Relaxed structures: Fm-3m KBr(100) on I4/mmm Ca4Bi2O(001)

5 cells of KBr(100) on 5 of Ca4Bi2O(001), with [03-1] along [2-10]; the film is strained by +2.0% and +2.0% in the plane and −0.2% along its normal. The learned potential PET-MAD placed the film on the substrate, for up to three pairs of terminations. DFT then relaxed up to 6 Å on each side of the interface, with the rest of the substrate held and the rest of the film rigid, and the same atoms of each slab alone.

The interface (30 Bi, 30 Br, 60 Ca, 30 K and 15 O atoms), relaxed in r2SCAN+rVV10:
165
Lattice="4.7218 9.4436 0 -9.4436 4.7218 0 0 0 56" pbc="T T F"
Ca -4.724 4.722 7.433
Ca -0.003 4.722 7.433
Ca -4.724 9.444 7.433
Ca -0.003 9.444 7.433
Ca 4.719 9.444 7.433
Bi -2.367 2.361 7.577
Bi -7.089 7.083 7.577
Bi -2.367 7.083 7.577
Bi 2.355 7.083 7.577
Bi -2.367 11.805 7.577
O -4.723 4.72 9.895
O -0.001 4.72 9.895
O -4.723 9.442 9.895
O -0.001 9.442 9.895
O 4.721 9.442 9.895
Ca -0.001 2.36 9.96
Ca -7.085 4.721 9.958
Ca -2.363 4.721 9.958
Ca 2.358 4.721 9.958
Ca -4.722 7.082 9.96
Ca -0.001 7.082 9.96
Ca -2.363 9.443 9.958
Ca 2.358 9.443 9.958
Ca -4.722 11.803 9.96
Ca -0.001 11.803 9.96
Bi -2.361 2.361 12.277
Bi -7.083 7.083 12.277
Bi -2.361 7.083 12.277
Bi 2.361 7.083 12.277
Bi -2.361 11.805 12.277
Ca 0 0 12.649
Ca -4.722 4.722 12.649
Ca 0 4.722 12.649
Ca -4.722 9.444 12.649
Ca 0 9.444 12.649
Ca -2.361 2.361 15.507
Ca -7.083 7.083 15.507
Ca -2.361 7.083 15.507
Ca 2.361 7.083 15.507
Ca -2.361 11.805 15.507
Bi 0 0 15.878
Bi -4.722 4.722 15.878
Bi 0 4.722 15.878
Bi -4.722 9.444 15.878
Bi 0 9.444 15.878
Ca -4.722 2.361 18.194
O -2.361 2.361 18.194
Ca 0 2.361 18.194
Ca -7.083 4.722 18.194
Ca -2.361 4.722 18.194
Ca 2.361 4.722 18.194
O -7.083 7.083 18.194
Ca -4.722 7.083 18.194
O -2.361 7.083 18.194
Ca 0 7.083 18.194
O 2.361 7.083 18.194
Ca -2.361 9.444 18.194
Ca 2.361 9.444 18.194
Ca -4.722 11.805 18.194
O -2.361 11.805 18.194
Bi 0 0 20.511
Bi -4.722 4.722 20.511
Bi 0 4.722 20.511
Bi -4.722 9.444 20.511
Bi 0 9.444 20.511
Ca -2.361 2.361 20.882
Ca -7.083 7.083 20.882
Ca -2.361 7.083 20.882
Ca 2.361 7.083 20.882
Ca -2.361 11.805 20.882
Ca 0 0 23.74
Ca -4.722 4.722 23.74
Ca 0 4.722 23.74
Ca -4.722 9.444 23.74
Ca 0 9.444 23.74
Bi -2.361 2.361 24.111
Bi -7.083 7.083 24.111
Bi -2.361 7.083 24.111
Bi 2.361 7.083 24.111
Bi -2.361 11.805 24.111
Ca -4.722 2.361 26.432
Ca 0 2.357 26.437
Ca -7.084 4.722 26.433
Ca -2.364 4.722 26.438
Ca -4.722 7.084 26.441
Ca 0.001 7.088 26.437
Ca -7.079 9.444 26.437
Ca -2.359 9.444 26.433
Ca 2.361 9.444 26.439
Ca -4.721 11.804 26.433
O -4.722 4.724 26.464
O 0 4.722 26.483
O -4.721 9.443 26.461
O 0.002 9.445 26.453
O 4.721 9.443 26.458
Bi -2.357 2.363 28.747
Bi -7.086 7.087 28.746
Bi -2.356 7.081 28.747
Bi 2.357 7.081 28.747
Bi -2.361 11.803 28.719
Ca 0 4.721 29.036
Ca -4.739 4.715 29.076
Ca -4.705 9.45 29.081
Ca -0.005 9.462 29.085
Ca -4.715 14.15 29.082
Br -4.839 4.719 32.059
Br -0.001 4.719 32.12
Br -4.608 9.445 32.077
Br 0.003 9.566 32.076
Br -4.716 14.055 32.066
K -2.236 2.343 32.183
K -2.379 6.954 32.177
K 2.23 7.107 32.175
K -7.055 7.213 32.179
K -2.365 11.804 32.158
Br -0.618 1.453 35.491
K -0.055 4.675 35.502
Br -3.274 5.229 35.495
K -6.588 5.543 35.525
Br 0.494 7.891 35.486
K -2.979 8.529 35.529
Br -6.28 8.839 35.483
K 0.812 11.194 35.517
Br -2.416 11.759 35.481
K -5.646 12.308 35.535
K -0.529 1.368 38.748
Br -0.057 4.673 38.748
K -3.362 5.145 38.748
Br -6.668 5.618 38.748
Br 3.72 7.506 38.748
K 0.415 7.979 38.748
Br -2.89 8.451 38.748
K -6.195 8.923 38.748
Br 0.887 11.284 38.748
K -2.418 11.756 38.748
Br -0.529 1.368 42.014
K -0.057 4.673 42.014
Br -3.362 5.145 42.014
K -6.668 5.618 42.014
K 3.72 7.506 42.014
Br 0.415 7.979 42.014
K -2.89 8.451 42.014
Br -6.195 8.923 42.014
K 0.887 11.284 42.014
Br -2.418 11.756 42.014
K -0.517 1.375 45.289
Br -0.062 4.67 45.276
K -3.35 5.152 45.289
Br -6.672 5.614 45.276
Br 3.716 7.503 45.276
K 0.428 7.986 45.289
Br -2.895 8.447 45.276
K -6.183 8.93 45.289
Br 0.883 11.28 45.276
K -2.405 11.763 45.289
K -0.055 4.671 48.531
K -6.665 5.616 48.531
K 3.723 7.505 48.531
K -2.888 8.449 48.531
K 0.89 11.282 48.531
Br -0.528 1.364 48.551
Br -3.361 5.141 48.551
Br 0.417 7.974 48.551
Br -6.194 8.919 48.551
Br -2.416 11.752 48.551

The strained slab of Fm-3m KBr(100) alone (30 Br and 30 K atoms), relaxed in r2SCAN+rVV10:
60
Lattice="4.7218 9.4436 0 -9.4436 4.7218 0 0 0 30.24" pbc="T T F"
Br -0.045 4.67 6.947
Br -6.656 5.621 6.949
Br 0.899 11.282 6.948
K -0.516 1.354 6.985
K -3.344 5.146 6.985
Br 3.728 7.504 6.953
K 0.414 7.978 6.985
Br -2.88 8.451 6.951
K -6.184 8.92 6.986
K -2.396 11.76 6.986
Br -0.517 1.365 10.234
K -0.048 4.675 10.209
Br -3.35 5.141 10.235
K -6.653 5.613 10.214
K 3.733 7.498 10.214
Br 0.424 7.977 10.23
K -2.88 8.45 10.217
Br -6.19 8.922 10.229
K 0.91 11.282 10.213
Br -2.407 11.756 10.235
K -0.523 1.368 13.49
Br -0.051 4.674 13.49
K -3.356 5.146 13.49
Br -6.661 5.618 13.49
Br 3.727 7.507 13.49
K 0.421 7.979 13.49
Br -2.884 8.451 13.49
K -6.189 8.923 13.49
Br 0.893 11.284 13.49
K -2.412 11.756 13.49
Br -0.523 1.368 16.756
K -0.051 4.674 16.756
Br -3.356 5.146 16.756
K -6.661 5.618 16.756
K 3.727 7.507 16.756
Br 0.421 7.979 16.756
K -2.884 8.451 16.756
Br -6.189 8.923 16.756
K 0.893 11.284 16.756
Br -2.412 11.756 16.756
K -0.511 1.375 20.03
Br -0.056 4.67 20.018
K -3.344 5.153 20.03
Br -6.666 5.615 20.018
Br 3.722 7.503 20.018
K 0.434 7.986 20.03
Br -2.889 8.448 20.018
K -6.177 8.93 20.03
Br 0.889 11.281 20.018
K -2.399 11.763 20.03
Br -0.521 1.364 23.293
K -0.049 4.672 23.272
Br -3.355 5.141 23.293
K -6.659 5.616 23.272
K 3.729 7.505 23.272
Br 0.423 7.975 23.293
K -2.882 8.449 23.272
Br -6.188 8.919 23.293
K 0.896 11.282 23.272
Br -2.41 11.752 23.293
